Relaxed structures: R-3c InF3(01-12) on P-3m1 CaZn2P2(10-11)

3 cells of InF3(01-12) on 3 of CaZn2P2(10-11), with [2-201] along [2-1-1-3]; the film is strained by +4.7% and −0.2% in the plane and +0.7% along its normal. The learned potential PET-MAD placed the film on the substrate, for up to three pairs of terminations. DFT then relaxed up to 6 Å on each side of the interface, with the rest of the substrate held and the rest of the film rigid, and the same atoms of each slab alone.

The interface (24 Ca, 90 F, 30 In, 48 P and 48 Zn atoms), relaxed in r2SCAN+rVV10:
240
Lattice="2.0019 7.6242 0 -12.0112 0 0 0 0 56" pbc="T T F"
Zn -10.01 0.919 6.586
Zn -6.006 0.919 6.586
Zn -2.003 0.919 6.586
P -8.008 2.108 6.749
P -4.005 2.108 6.749
P -0.001 2.108 6.749
Ca -10.013 4.2 7.023
Ca -6.01 4.2 7.023
Ca -2.006 4.2 7.023
P -8.012 6.285 7.169
P -4.008 6.285 7.169
P -0.005 6.285 7.169
Zn -10.012 7.332 8.037
Zn -6.008 7.332 8.037
Zn -2.005 7.332 8.037
Zn -8.007 2.478 9.161
Zn -4.003 2.478 9.161
Zn 0.001 2.478 9.161
P -10.011 3.659 9.876
P -6.007 3.659 9.876
P -2.003 3.659 9.876
Ca -8.01 5.782 10.103
Ca -4.006 5.782 10.103
Ca -0.002 5.782 10.103
P -8.01 0.268 10.355
P -4.006 0.268 10.355
P -0.002 0.268 10.355
Zn -10.009 1.433 11.021
Zn -6.006 1.433 11.021
Zn -2.002 1.433 11.021
Zn -10.009 4.094 12.257
Zn -6.006 4.094 12.257
Zn -2.002 4.094 12.257
P -8.007 5.247 12.966
P -4.004 5.247 12.966
P 0 5.247 12.966
Ca -10.009 7.364 13.183
Ca -6.006 7.364 13.183
Ca -2.002 7.364 13.183
P -10.009 1.857 13.4
P -6.006 1.857 13.4
P -2.002 1.857 13.4
Zn -8.007 3.01 14.109
Zn -4.004 3.01 14.109
Zn 0 3.01 14.109
Zn -8.007 5.671 15.345
Zn -4.004 5.671 15.345
Zn 0 5.671 15.345
P -10.009 6.824 16.054
P -6.006 6.824 16.054
P -2.002 6.824 16.054
Ca -10.009 1.317 16.271
Ca -6.006 1.317 16.271
Ca -2.002 1.317 16.271
P -8.007 3.433 16.488
P -4.004 3.433 16.488
P 0 3.433 16.488
Zn -10.009 4.587 17.197
Zn -6.006 4.587 17.197
Zn -2.002 4.587 17.197
Zn -10.009 7.248 18.433
Zn -6.006 7.248 18.433
Zn -2.002 7.248 18.433
P -10.009 0.777 19.142
P -6.006 0.777 19.142
P -2.002 0.777 19.142
Ca -8.007 2.894 19.359
Ca -4.004 2.894 19.359
Ca 0 2.894 19.359
P -10.009 5.01 19.576
P -6.006 5.01 19.576
P -2.002 5.01 19.576
Zn -8.007 6.163 20.285
Zn -4.004 6.163 20.285
Zn 0 6.163 20.285
Zn -10.009 1.201 21.521
Zn -6.006 1.201 21.521
Zn -2.002 1.201 21.521
P -8.007 2.354 22.23
P -4.004 2.354 22.23
P 0 2.354 22.23
Ca -10.009 4.471 22.447
Ca -6.006 4.471 22.447
Ca -2.002 4.471 22.447
P -8.007 6.587 22.664
P -4.004 6.587 22.664
P 0 6.587 22.664
Zn -8.007 0.116 23.373
Zn -4.004 0.116 23.373
Zn 0 0.116 23.373
Zn -8.054 2.762 24.595
Zn -3.989 2.765 24.592
Zn 0.011 2.786 24.601
P -10.022 3.955 25.224
P -6.003 3.87 25.315
P -2.017 3.888 25.392
Ca -8.029 6.062 25.479
Ca -4.019 6.068 25.583
Ca 0.013 6.051 25.556
P -8.02 0.537 25.792
P -0.009 0.564 25.758
P -4.001 0.52 25.86
Zn -6.012 1.653 26.222
Zn -2.014 1.677 26.393
Zn -10.013 1.721 26.459
Zn -9.99 4.442 27.566
Zn -6.014 4.58 27.575
Zn -2.032 4.651 27.678
P -7.994 5.576 28.215
P 0.027 5.533 28.404
P -4.086 5.525 28.474
Ca -9.985 7.604 28.68
P -9.986 2.164 28.762
Zn -7.98 3.368 29.1
Ca -6.152 7.607 29.065
Zn 0.039 3.327 29.154
P -1.949 2.093 29.347
Zn -3.986 3.359 29.419
Ca -1.96 7.447 29.38
P -6.023 2.08 29.542
F -2.201 5.638 30.689
F -9.222 7.312 30.652
F -8.112 4.203 30.941
F -8.457 0.073 31.472
F -3.12 0.083 31.644
F -5.663 5.092 31.609
F -3.893 3.085 31.739
F 0.908 5.341 31.772
F -10.387 2.463 31.859
In -2.088 1.966 31.993
In -6.081 2.974 32.006
In -10.492 0.43 32.368
In -1.067 5.69 32.375
In -4.766 6.692 32.433
In -9.444 4.247 32.469
F -5.884 0.884 32.647
F -1.086 3.665 32.713
F -0.501 0.819 32.779
F -8.526 6.071 33.028
F -7.887 2.985 33.129
F -3.057 5.831 33.152
F -2.82 1.836 34.007
F -5.47 3.62 33.998
F -9.883 1.103 34.199
F -10.452 4.22 34.25
F -0.509 6.35 34.224
F -5.764 6.79 34.204
F -0.423 2.148 35.517
F -2.352 4.354 35.525
F -7.798 4.68 35.504
F -9.715 6.896 35.546
F -3.121 7.228 35.517
F -7.043 1.782 35.564
In -2.435 2.316 36.005
In -6.099 3.589 35.999
In -10.769 1.06 36.078
In -9.778 4.872 36.088
In -1.431 6.141 36.075
In -5.111 7.403 36.09
F -2.485 0.303 36.596
F -4.428 2.505 36.627
F -9.825 2.845 36.596
F 0.243 5.046 36.627
F -5.154 5.386 36.596
F -7.097 7.588 36.627
F -6.584 0.418 37.957
F -11.594 0.974 37.956
F -1.913 2.959 37.957
F -6.923 3.515 37.956
F -9.253 5.501 37.957
F -2.252 6.057 37.956
F -3.677 1.095 39.315
F -9.067 1.447 39.289
F -11.017 3.636 39.315
F -4.396 3.988 39.289
F -6.346 6.177 39.315
F 0.275 6.53 39.289
In -7.396 0.339 39.861
In -11.065 1.612 39.861
In -2.725 2.88 39.861
In -6.394 4.154 39.861
In -10.065 5.422 39.861
In -1.723 6.695 39.861
F -1.048 1.787 40.436
F -6.446 2.127 40.405
F -8.389 4.329 40.436
F -1.774 4.668 40.405
F -3.717 6.87 40.436
F -9.115 7.21 40.405
F -8.214 0.256 41.765
F -10.544 2.242 41.767
F -3.543 2.798 41.765
F -5.873 4.783 41.767
F 1.128 5.339 41.765
F -1.202 7.324 41.767
F -0.297 0.377 43.125
F -5.688 0.729 43.098
F -7.638 2.918 43.125
F -1.017 3.271 43.098
F -2.966 5.46 43.125
F -8.357 5.812 43.098
In -7.685 0.894 43.671
In -11.357 2.163 43.67
In -3.014 3.436 43.671
In -6.686 4.704 43.67
In -10.355 5.977 43.671
In -2.014 7.245 43.67
F -9.67 1.079 44.229
F -3.071 1.417 44.209
F -4.999 3.62 44.229
F -10.411 3.958 44.209
F -0.328 6.161 44.229
F -5.74 6.5 44.209
F -7.011 1.486 45.526
F -2.34 4.027 45.526
F -9.68 6.568 45.526
F -0.078 2.089 45.641
F -7.418 4.631 45.641
F -2.747 7.172 45.641
F -9.592 2.29 46.828
F -4.921 4.831 46.828
F -0.25 7.373 46.828
F -4.228 2.123 47.072
F 0.443 4.665 47.072
F -6.897 7.206 47.072
In -7.884 1.328 47.375
In -3.213 3.87 47.375
In 1.458 6.411 47.375
In -4.22 0.047 47.612
In 0.451 2.589 47.612
In -6.889 5.13 47.612
F -6.267 0.311 48.09
F -11.793 0.526 48.101
F -1.596 2.852 48.09
F -7.122 3.067 48.101
F -8.936 5.394 48.09
F -2.451 5.608 48.101
F -3.339 0.467 49.304
F -10.679 3.008 49.304
F -6.008 5.549 49.304

The strained slab of R-3c InF3(01-12) alone (90 F and 30 In atoms), relaxed in r2SCAN+rVV10:
120
Lattice="2.0019 7.6242 0 -12.0112 0 0 0 0 32" pbc="T T F"
F -1.91 5.345 6.538
F -11.366 0.063 6.557
F -7.752 3.973 7.138
F -3.01 0.326 7.739
F -5.548 5.392 7.748
F -8.598 0.452 7.789
F -4.109 3.068 7.831
F -10.349 2.686 7.865
F 0.914 5.46 7.899
In -1.115 5.869 8.239
In -10.672 0.635 8.282
F -6.083 1.416 8.275
In -6.122 3.497 8.382
In -2.406 2.108 8.503
In -9.391 4.398 8.454
In -4.923 7.182 8.484
F -0.633 1.165 8.898
F -1.449 3.852 8.893
F -8.509 6.219 8.922
F -3.113 6.407 8.901
F -7.86 3.38 9.541
F -10.112 1.156 10.237
F -0.699 6.349 10.236
F -5.327 3.872 10.278
F -10.341 4.377 10.325
F -5.721 6.964 10.342
F -3.173 1.837 10.378
F -6.997 1.856 11.677
F -0.487 2.217 11.653
F -2.398 4.425 11.695
F -9.777 6.982 11.714
F -3.149 7.281 11.657
F -7.772 4.858 11.771
In -10.799 1.138 12.197
In -2.461 2.406 12.245
In -6.127 3.679 12.205
In -9.796 4.952 12.221
In -1.441 6.218 12.189
In -5.129 7.475 12.261
F -9.123 0.046 12.79
F -2.509 0.386 12.758
F -4.452 2.587 12.79
F -9.849 2.927 12.758
F 0.219 5.129 12.79
F -5.178 5.468 12.758
F -6.608 0.5 14.12
F -11.618 1.056 14.118
F -1.937 3.042 14.12
F -6.947 3.598 14.118
F -9.277 5.583 14.12
F -2.276 6.139 14.118
F -3.701 1.177 15.478
F -9.091 1.529 15.451
F 0.97 3.718 15.478
F -4.42 4.071 15.451
F -6.37 6.26 15.478
F 0.251 6.612 15.451
In -7.42 0.421 16.023
In -11.089 1.695 16.024
In -2.749 2.963 16.023
In -6.418 4.236 16.024
In -10.089 5.504 16.023
In -1.747 6.777 16.024
F -1.072 1.869 16.599
F -6.469 2.209 16.568
F -8.412 4.411 16.599
F -1.798 4.751 16.568
F -3.741 6.952 16.599
F -9.139 7.292 16.568
F -8.238 0.338 17.928
F -10.568 2.324 17.929
F -3.567 2.88 17.928
F -5.897 4.865 17.929
F 1.104 5.421 17.928
F -1.226 7.407 17.929
F -0.321 0.459 19.287
F -5.712 0.811 19.261
F -7.661 3.001 19.287
F -1.04 3.353 19.261
F -2.99 5.542 19.287
F -8.381 5.894 19.261
In -7.709 0.977 19.834
In -11.38 2.245 19.833
In -3.038 3.518 19.834
In -6.709 4.786 19.833
In -10.379 6.06 19.834
In -2.038 7.328 19.833
F -9.694 1.161 20.392
F -3.095 1.499 20.372
F -5.023 3.702 20.392
F -10.435 4.041 20.372
F -0.352 6.244 20.392
F -5.764 6.582 20.372
F -7.035 1.568 21.689
F -2.364 4.109 21.689
F -9.704 6.651 21.689
F -0.102 2.172 21.803
F -7.442 4.713 21.803
F -2.771 7.255 21.803
F -9.616 2.372 22.991
F -4.945 4.914 22.991
F -0.274 7.455 22.991
F -4.252 2.206 23.234
F 0.419 4.747 23.234
F -6.921 7.288 23.234
In -7.908 1.411 23.538
In -3.237 3.952 23.538
In 1.434 6.494 23.538
In -4.244 0.13 23.775
In 0.427 2.671 23.775
In -6.913 5.212 23.775
F -6.29 0.393 24.252
F -11.817 0.608 24.264
F -1.619 2.935 24.252
F -7.146 3.149 24.264
F -8.96 5.476 24.252
F -2.475 5.691 24.264
F -3.362 0.549 25.466
F -10.703 3.09 25.466
F -6.032 5.632 25.466
